Relaxed point defects in MgGaAu (P-62m)

Each is one defect in a periodic cell, named by the atoms that it adds and removes. Nearby atoms may have rearranged, and its site needn't be the most stable one. Unless it was free, the lattice is the bulk crystal's, which may come from another functional.

One interstitial H atom (Au6Ga6HMg6), relaxed in r2SCAN with the lattice free:
19
Lattice="0 0 -6.88 -3.6851 -6.3549 0 -3.7321 6.3819 0" pbc="T T T"
Au -3.708 6.299 -5.271
Mg -2.826 -0.075 -5.182
Mg -5.988 2.414 -5.247
Mg -2.292 3.868 -5.162
Ga -4.384 -4.688 -3.454
Au -3.718 -2.154 -3.454
Ga -1.03 -1.765 -3.454
Ga -5.394 -0.067 -3.454
H -2.39 1.169 -3.454
Au -3.919 2.167 -3.454
Mg -2.826 -0.075 -1.726
Mg -5.988 2.414 -1.662
Mg -2.292 3.868 -1.746
Au -3.708 6.299 -1.638
Au -3.683 -2.183 -0.014
Ga -5.271 -0.066 -0.014
Ga -1.066 1.742 -0.014
Au -3.676 2.058 -0.014
Ga -4.756 4.498 -0.014
